Relaxed structures: Pm-3m BaZrO3(100) on P-3m1 Ba3MgNb2O9(01-11)

3 cells of BaZrO3(100) on 1 of Ba3MgNb2O9(01-11), with [011] along [2-1-10]; the film is strained by −2.7% and −2.9% in the plane and +1.7% along its normal. The learned potential PET-MAD placed the film on the substrate, for up to three pairs of terminations. DFT then relaxed up to 6 Å on each side of the interface, with the rest of the substrate held and the rest of the film rigid, and the same atoms of each slab alone.

The interface (30 Ba, 5 Mg, 10 Nb, 90 O and 15 Zr atoms), relaxed in r2SCAN+rVV10:
150
Lattice="5.7618 0 0 2.8809 8.655 0 0 0 53.76" pbc="T T F"
O 5.761 8.629 7.085
O 5.761 2.832 7.221
O 2.881 5.715 7.231
Ba 2.885 2.678 7.26
Ba 5.766 5.959 7.253
Ba 2.886 8.606 7.29
Nb 5.764 2.818 9.147
O 1.397 1.469 9.211
O 4.365 1.47 9.211
O 4.331 4.281 9.199
O 7.187 4.285 9.198
Nb 2.883 5.786 9.207
O 4.286 7.128 9.2
O 7.24 7.128 9.201
Mg 5.763 8.635 9.183
O 2.881 5.702 11.178
Ba 2.884 2.869 11.279
O 5.762 2.853 11.262
Ba 5.764 5.744 11.27
Ba 2.882 8.611 11.261
O 5.761 8.639 11.327
Nb 5.762 8.554 13.247
O 1.441 1.414 13.298
O 4.321 1.414 13.298
Nb 5.762 2.929 13.349
O 4.36 4.245 13.287
O 7.163 4.245 13.287
Mg 2.881 5.741 13.298
O 4.36 7.238 13.309
O 7.163 7.238 13.309
O 5.762 2.845 15.271
Ba 2.881 2.86 15.336
Ba 5.762 5.746 15.337
Ba 2.881 8.63 15.336
O 5.762 8.63 15.336
O 2.881 5.761 15.402
Nb 2.881 5.677 17.324
Nb 2.881 0.052 17.426
O 1.48 1.368 17.364
O 4.282 1.368 17.364
Mg 5.762 2.865 17.375
O 1.479 4.361 17.386
O 4.282 4.361 17.386
O 4.321 7.192 17.375
O 7.202 7.192 17.375
O 5.762 8.623 19.348
Ba 2.881 2.869 19.414
O 2.881 5.754 19.414
Ba 5.762 5.754 19.414
Ba 2.881 8.638 19.413
O 5.762 2.884 19.48
Nb 5.761 2.804 21.394
O 4.281 7.144 21.446
O 7.242 7.143 21.446
O 1.398 1.489 21.463
O 4.363 1.489 21.462
O 1.438 4.312 21.455
O 4.323 4.313 21.455
Nb 2.881 5.829 21.51
Mg 5.761 8.646 21.462
O 2.881 5.738 23.426
Ba 2.881 2.872 23.493
O 5.761 2.871 23.503
Ba 5.761 5.775 23.502
Ba 2.88 8.638 23.499
O 2.88 0.027 23.564
O 1.429 1.443 25.541
O 4.33 1.444 25.541
O 4.368 4.257 25.521
O 7.154 4.257 25.519
O 4.362 7.264 25.532
O 7.16 7.264 25.532
Nb 5.761 8.581 25.501
Nb 5.761 2.942 25.553
Mg 2.88 5.757 25.565
O 2.88 0.015 27.547
O 5.762 2.876 27.538
Ba 2.881 2.913 27.579
O 2.879 5.758 27.618
Ba 5.76 5.777 27.575
Ba 2.88 8.605 27.57
Zr 2.881 0.003 29.721
O 1.438 1.441 29.676
O 4.322 1.44 29.673
Zr 5.76 2.876 29.747
O 4.318 4.307 29.72
O 7.185 4.322 29.721
Zr 2.88 5.765 29.658
O 4.336 7.207 29.722
O 7.203 7.222 29.726
O 2.879 0.017 31.833
Ba 2.88 2.904 31.844
O 5.76 2.863 31.835
O 2.881 5.764 31.849
Ba 5.76 5.774 31.828
Ba 2.88 8.622 31.839
O 1.439 1.439 33.968
O 4.32 1.439 33.968
Zr 5.761 2.881 33.968
O 1.439 4.324 33.968
O 4.32 4.324 33.968
Zr 2.88 5.766 33.968
O 4.32 7.209 33.968
O 7.201 7.209 33.968
Zr 5.761 8.651 33.968
Ba 2.88 2.881 36.101
O 5.761 2.881 36.101
O 2.88 5.766 36.101
Ba 5.761 5.766 36.101
Ba 2.88 8.651 36.101
O 5.761 8.651 36.101
O 1.439 1.439 38.233
O 4.32 1.439 38.233
Zr 5.761 2.881 38.233
O 1.439 4.324 38.233
O 4.32 4.324 38.233
Zr 2.88 5.766 38.233
O 4.32 7.209 38.233
O 7.201 7.209 38.233
Zr 5.761 8.651 38.233
Ba 2.88 2.881 40.365
O 5.761 2.881 40.365
O 2.88 5.766 40.365
Ba 5.761 5.766 40.365
Ba 2.88 8.651 40.365
O 5.761 8.651 40.365
O 1.441 1.439 42.482
O 4.324 1.435 42.485
Zr 5.76 2.881 42.477
O 1.443 4.32 42.485
O 4.322 4.324 42.482
Zr 2.879 5.766 42.477
O 4.324 7.205 42.485
O 7.203 7.209 42.482
Zr 5.76 8.651 42.477
O 5.763 2.879 44.622
O 2.882 5.764 44.622
O 5.763 8.649 44.622
Ba 2.88 2.882 44.678
Ba 5.761 5.768 44.678
Ba 2.88 8.652 44.678
Zr 5.76 2.88 46.644
Zr 2.879 5.765 46.644
Zr 5.76 8.65 46.644
O 1.441 1.437 46.688
O 4.325 1.434 46.691
O 1.444 4.319 46.691
O 4.322 4.322 46.688
O 4.325 7.204 46.691
O 7.203 7.207 46.688

The strained slab of Pm-3m BaZrO3(100) alone (15 Ba, 45 O and 15 Zr atoms), relaxed in r2SCAN+rVV10:
75
Lattice="5.7618 0 0 2.8809 8.655 0 0 0 33.6" pbc="T T F"
O 5.767 2.883 7.249
O 5.75 8.639 7.25
Ba 5.753 0.007 7.335
O 2.877 5.773 7.25
Ba 5.753 5.756 7.33
Ba 2.878 2.878 7.355
O 4.244 1.498 9.34
Zr 5.743 2.882 9.329
O 4.216 4.237 9.347
Zr 2.883 5.773 9.326
Zr 5.765 8.64 9.327
O 1.364 1.368 9.355
O 7.099 4.417 9.354
O 4.491 7.048 9.358
O 7.372 7.364 9.355
Ba 2.878 2.879 11.514
O 5.762 2.88 11.496
O 2.875 5.766 11.498
Ba 5.758 5.761 11.525
O 5.757 8.65 11.497
Ba 8.638 8.654 11.523
O 1.437 1.438 13.626
O 4.318 1.438 13.626
Zr 5.758 2.88 13.626
O 4.318 4.323 13.626
O 7.199 4.323 13.626
Zr 2.877 5.765 13.626
O 4.318 7.208 13.626
O 7.199 7.208 13.626
Zr 5.758 8.65 13.626
Ba 2.877 2.88 15.758
O 5.758 2.88 15.758
O 2.877 5.765 15.758
Ba 5.758 5.765 15.758
O 5.758 8.65 15.758
Ba 8.639 8.65 15.758
O 1.437 1.438 17.89
O 4.318 1.438 17.89
Zr 5.758 2.88 17.89
O 4.318 4.323 17.89
O 7.199 4.323 17.89
Zr 2.877 5.765 17.89
O 4.318 7.208 17.89
O 7.199 7.208 17.89
Zr 5.758 8.65 17.89
Ba 2.877 2.88 20.022
O 5.758 2.88 20.022
O 2.877 5.765 20.022
Ba 5.758 5.765 20.022
O 5.758 8.65 20.022
Ba 8.639 8.65 20.022
O 1.439 1.438 22.139
O 4.322 1.434 22.142
Zr 5.757 2.88 22.135
O 1.441 4.319 22.142
O 4.32 4.323 22.139
Zr 2.876 5.764 22.135
O 4.322 7.204 22.142
O 7.201 7.208 22.139
Zr 5.757 8.649 22.135
Ba 2.877 2.881 24.335
O 5.76 2.878 24.279
O 2.879 5.763 24.279
Ba 5.758 5.766 24.335
O 5.76 8.648 24.279
Ba 8.639 8.651 24.335
O 1.439 1.435 26.345
O 4.322 1.433 26.348
Zr 5.758 2.879 26.301
O 1.441 4.318 26.348
O 4.319 4.321 26.345
Zr 2.877 5.764 26.301
O 4.322 7.203 26.348
O 7.2 7.205 26.345
Zr 5.758 8.649 26.301

The interface (30 Ba, 5 Mg, 10 Nb, 90 O and 15 Zr atoms), relaxed in r2SCAN+rVV10:
150
Lattice="5.7618 0 0 2.8809 8.655 0 0 0 53.76" pbc="T T F"
O 1.377 1.495 7.075
O 4.388 1.495 7.075
O 1.434 4.282 7.065
O 4.33 4.282 7.073
O 4.263 7.087 7.08
O 7.263 7.085 7.082
Mg 5.763 8.623 7.084
Nb 5.764 2.79 7.176
Nb 2.883 5.791 7.194
Ba 2.883 2.836 9.021
Ba 5.764 5.759 9.007
Ba 2.881 8.603 9.009
O 5.764 2.853 9.084
O 2.881 5.711 9.063
O 5.763 8.642 9.165
O 1.435 1.417 11.146
O 4.33 1.419 11.144
O 4.365 4.232 11.138
O 7.159 4.232 11.137
Nb 5.761 8.548 11.081
Nb 5.761 2.922 11.231
Mg 2.88 5.739 11.151
O 4.363 7.24 11.161
O 7.16 7.24 11.163
O 5.762 2.845 13.122
Ba 2.881 2.86 13.188
Ba 5.762 5.746 13.189
Ba 2.881 8.63 13.188
O 5.762 8.63 13.188
O 2.881 5.761 13.254
O 1.48 1.368 15.216
O 4.282 1.368 15.216
Mg 5.762 2.865 15.227
O 1.479 4.361 15.237
O 4.282 4.361 15.237
Nb 2.881 5.677 15.176
O 4.321 7.192 15.227
O 7.202 7.192 15.227
Nb 2.881 0.052 15.278
O 5.762 8.623 17.2
Ba 2.881 2.869 17.266
O 5.762 2.884 17.331
O 2.881 5.754 17.265
Ba 5.762 5.754 17.265
Ba 2.881 8.638 17.265
O 1.401 1.484 19.315
O 4.36 1.484 19.315
Nb 5.762 2.8 19.253
O 1.44 4.315 19.304
O 4.321 4.315 19.304
O 4.282 7.146 19.293
O 7.241 7.146 19.293
Mg 5.762 8.643 19.304
Nb 2.881 5.83 19.355
Ba 2.883 2.872 21.344
O 2.88 5.74 21.276
Ba 5.764 5.776 21.349
O 2.881 0.018 21.415
O 5.76 2.87 21.354
Ba 2.883 8.636 21.351
O 1.427 1.44 23.388
O 4.329 1.44 23.391
Nb 5.763 2.943 23.406
O 4.368 4.255 23.369
O 7.158 4.254 23.369
Mg 2.883 5.757 23.413
O 4.362 7.261 23.383
O 7.158 7.26 23.389
Nb 5.761 8.578 23.351
O 2.874 0.017 25.398
Ba 2.881 2.907 25.43
O 5.764 2.872 25.389
Ba 5.762 5.779 25.428
Ba 2.882 8.61 25.424
O 2.886 5.748 25.463
O 4.342 1.421 27.513
O 1.455 1.456 27.528
Zr 2.877 5.762 27.496
Zr 2.881 0.002 27.567
Zr 5.759 2.874 27.596
O 4.306 4.295 27.573
O 7.175 4.329 27.562
O 4.329 7.21 27.565
O 7.196 7.214 27.559
O 2.885 0.011 29.674
Ba 2.878 2.9 29.684
O 5.76 2.859 29.678
O 2.879 5.765 29.687
Ba 5.759 5.773 29.665
Ba 2.879 8.627 29.68
O 1.437 1.437 31.806
O 4.322 1.435 31.806
Zr 5.759 2.879 31.817
O 1.443 4.313 31.799
O 4.322 4.319 31.802
Zr 2.878 5.765 31.792
O 4.32 7.211 31.799
O 7.195 7.206 31.805
Zr 5.758 8.652 31.809
Ba 2.879 2.882 33.929
O 5.76 2.882 33.929
O 2.879 5.767 33.929
Ba 5.76 5.767 33.929
O 5.76 8.652 33.929
Ba 8.641 8.652 33.929
O 1.438 1.439 36.061
O 4.319 1.439 36.061
Zr 5.76 2.882 36.061
O 4.319 4.324 36.061
O 7.2 4.324 36.061
Zr 2.879 5.767 36.061
O 4.319 7.209 36.061
O 7.2 7.209 36.061
Zr 5.76 8.652 36.061
Ba 2.879 2.882 38.193
O 5.76 2.882 38.193
O 2.879 5.767 38.193
Ba 5.76 5.767 38.193
O 5.76 8.652 38.193
Ba 8.641 8.652 38.193
O 1.438 1.439 40.326
O 4.319 1.439 40.326
Zr 5.76 2.882 40.326
O 4.319 4.324 40.326
O 7.2 4.324 40.326
Zr 2.879 5.767 40.326
O 4.319 7.209 40.326
O 7.2 7.209 40.326
Zr 5.76 8.652 40.326
Ba 2.88 2.883 42.429
O 5.761 2.881 42.446
O 2.88 5.766 42.446
Ba 5.761 5.768 42.429
Ba 2.88 8.653 42.429
O 5.761 8.651 42.446
O 1.43 1.432 44.597
O 4.316 1.438 44.599
Zr 5.759 2.881 44.619
O 4.311 4.317 44.597
O 7.197 4.322 44.599
Zr 2.878 5.766 44.619
O 4.316 7.207 44.599
O 7.192 7.202 44.597
Zr 5.759 8.651 44.619
Ba 0.003 0.001 46.593
Ba 2.884 2.886 46.593
Ba 5.765 5.771 46.593
O 5.756 2.875 46.695
O 2.875 5.76 46.695
O 5.756 8.645 46.695

The strained slab of Pm-3m BaZrO3(100) alone (15 Ba, 45 O and 15 Zr atoms), relaxed in r2SCAN+rVV10:
75
Lattice="5.7618 0 0 2.8809 8.655 0 0 0 33.6" pbc="T T F"
O 4.321 1.437 7.235
O 1.439 4.323 7.239
O 4.321 7.207 7.237
O 1.439 1.438 7.296
Zr 5.76 2.88 7.312
O 4.32 4.322 7.296
Zr 2.88 5.766 7.312
O 7.201 7.207 7.299
Zr 5.761 8.651 7.312
Ba 2.879 2.882 9.267
O 5.759 2.879 9.329
O 2.881 5.766 9.329
Ba 5.761 5.766 9.266
Ba 2.879 8.651 9.267
O 5.76 8.652 9.329
O 1.44 1.44 11.478
O 4.322 1.436 11.469
Zr 5.76 2.881 11.48
O 4.317 4.321 11.478
O 7.2 4.324 11.467
Zr 2.879 5.766 11.48
O 4.32 7.208 11.468
O 7.2 7.207 11.477
Zr 5.76 8.651 11.48
Ba 2.879 2.882 13.593
O 5.76 2.882 13.593
O 2.879 5.767 13.593
Ba 5.76 5.767 13.593
O 5.76 8.652 13.593
Ba 8.641 8.652 13.593
O 1.438 1.439 15.725
O 4.319 1.439 15.725
Zr 5.76 2.882 15.725
O 4.319 4.324 15.725
O 7.2 4.324 15.725
Zr 2.879 5.767 15.725
O 4.319 7.209 15.725
O 7.2 7.209 15.725
Zr 5.76 8.652 15.725
Ba 2.879 2.882 17.857
O 5.76 2.882 17.857
O 2.879 5.767 17.857
Ba 5.76 5.767 17.857
O 5.76 8.652 17.857
Ba 8.641 8.652 17.857
O 1.438 1.439 19.99
O 4.319 1.439 19.99
Zr 5.76 2.882 19.99
O 4.319 4.324 19.99
O 7.2 4.324 19.99
Zr 2.879 5.767 19.99
O 4.319 7.209 19.99
O 7.2 7.209 19.99
Zr 5.76 8.652 19.99
Ba 2.88 2.883 22.093
O 5.761 2.881 22.11
O 2.88 5.766 22.11
Ba 5.761 5.768 22.093
Ba 2.88 8.653 22.093
O 5.761 8.651 22.11
O 1.43 1.432 24.261
O 4.316 1.438 24.263
Zr 5.759 2.881 24.283
O 4.311 4.317 24.261
O 7.197 4.322 24.263
Zr 2.878 5.766 24.283
O 4.316 7.207 24.263
O 7.192 7.202 24.261
Zr 5.759 8.651 24.283
Ba 0.003 0.001 26.257
Ba 2.884 2.886 26.257
Ba 5.765 5.771 26.257
O 5.756 2.875 26.359
O 2.875 5.76 26.359
O 5.756 8.645 26.359

The interface (30 Ba, 5 Mg, 10 Nb, 90 O and 15 Zr atoms), relaxed in r2SCAN+rVV10:
150
Lattice="5.7618 0 0 2.8809 8.655 0 0 0 53.76" pbc="T T F"
O 5.761 8.629 6.896
O 5.761 2.832 7.032
O 2.881 5.715 7.042
Ba 2.885 2.678 7.071
Ba 5.766 5.959 7.064
Ba 2.886 8.606 7.101
O 1.397 1.469 9.022
O 4.365 1.47 9.022
Nb 5.764 2.818 8.958
O 4.331 4.281 9.01
O 7.187 4.285 9.009
Nb 2.883 5.786 9.018
O 4.286 7.128 9.011
O 7.24 7.128 9.012
Mg 5.763 8.635 8.994
O 2.881 5.702 10.989
Ba 2.884 2.869 11.09
O 5.762 2.853 11.073
Ba 5.764 5.744 11.081
Ba 2.882 8.611 11.072
O 5.761 8.639 11.138
O 1.441 1.414 13.109
O 4.321 1.414 13.109
O 4.36 4.245 13.098
O 7.163 4.245 13.098
Mg 2.881 5.741 13.109
O 4.36 7.238 13.12
O 7.163 7.238 13.12
Nb 5.762 8.554 13.058
Nb 5.762 2.929 13.16
O 5.762 2.845 15.082
Ba 2.881 2.86 15.147
Ba 5.762 5.746 15.148
Ba 2.881 8.63 15.147
O 5.762 8.63 15.147
O 2.881 5.761 15.213
Nb 2.881 5.677 17.135
Nb 2.881 0.052 17.237
O 1.48 1.368 17.175
O 4.282 1.368 17.175
Mg 5.762 2.865 17.186
O 1.479 4.361 17.197
O 4.282 4.361 17.197
O 4.321 7.192 17.186
O 7.202 7.192 17.186
Ba 2.881 2.869 19.225
O 2.881 5.754 19.225
Ba 5.762 5.754 19.225
Ba 2.881 8.638 19.224
O 5.762 8.623 19.159
O 5.762 2.884 19.291
O 1.401 1.485 21.248
Nb 5.768 2.801 21.2
O 7.244 7.141 21.241
O 4.367 1.489 21.3
O 1.435 4.311 21.278
O 4.318 4.315 21.251
Nb 2.883 5.828 21.319
O 4.282 7.143 21.271
Mg 5.764 8.644 21.265
O 2.87 5.743 23.242
Ba 2.885 2.873 23.331
O 5.785 2.881 23.301
Ba 5.764 5.761 23.334
Ba 2.903 8.635 23.331
O 2.853 0.025 23.369
O 4.402 4.22 25.125
O 1.372 1.467 25.159
O 7.137 7.29 25.188
Nb 5.781 2.93 25.317
Mg 2.918 5.726 25.326
Nb 5.798 8.565 25.278
O 4.284 1.45 25.536
O 7.16 4.282 25.523
O 4.345 7.275 25.517
O 2.822 0.053 27.384
O 5.728 2.911 27.375
O 2.854 5.794 27.429
Zr 7.172 4.422 27.732
Zr 4.225 7.25 27.721
Zr 4.245 1.497 27.752
O 5.694 0.05 28.032
O 2.825 2.932 28.041
O 5.712 5.827 28.017
O 7.135 4.377 29.848
O 4.269 7.269 29.847
Ba 1.375 1.498 29.861
O 4.265 1.495 29.852
Ba 4.265 4.395 29.859
Ba 7.134 7.266 29.864
O 2.821 0.055 31.933
O 5.705 2.935 31.934
O 2.818 5.826 31.925
O 5.7 0.054 32.042
Zr 4.26 1.499 31.99
O 2.822 2.942 32.04
Zr 7.141 4.382 31.983
O 5.698 5.822 32.041
Zr 4.26 7.269 31.981
Ba 1.379 1.498 34.114
O 4.26 1.498 34.114
Ba 4.26 4.383 34.114
O 7.141 4.383 34.114
O 4.26 7.268 34.114
Ba 7.141 7.268 34.114
O 2.82 0.055 36.246
O 5.701 0.055 36.246
Zr 4.26 1.498 36.246
O 2.82 2.94 36.246
O 5.701 2.94 36.246
Zr 7.141 4.383 36.246
O 2.82 5.825 36.246
O 5.701 5.825 36.246
Zr 4.26 7.268 36.246
Ba 1.379 1.498 38.378
O 4.26 1.498 38.378
Ba 4.26 4.383 38.378
O 7.141 4.383 38.378
O 4.26 7.268 38.378
Ba 7.141 7.268 38.378
O 2.82 0.055 40.51
O 5.701 0.055 40.51
Zr 4.26 1.498 40.51
O 2.82 2.94 40.51
O 5.701 2.94 40.51
Zr 7.141 4.383 40.51
O 2.82 5.825 40.51
O 5.701 5.825 40.51
Zr 4.26 7.268 40.51
Ba 1.381 1.499 42.614
O 4.261 1.497 42.63
Ba 4.262 4.384 42.614
O 7.142 4.382 42.63
O 4.261 7.267 42.63
Ba 7.143 7.269 42.614
O 5.693 0.048 44.782
O 2.817 0.053 44.784
Zr 4.26 1.497 44.804
O 2.812 2.933 44.782
O 5.698 2.938 44.784
Zr 7.141 4.382 44.804
O 2.817 5.823 44.784
O 5.693 5.818 44.782
Zr 4.26 7.267 44.804
Ba 1.384 1.502 46.778
Ba 4.265 4.387 46.778
Ba 7.146 7.272 46.778
O 4.256 1.491 46.88
O 7.137 4.376 46.88
O 4.256 7.261 46.88
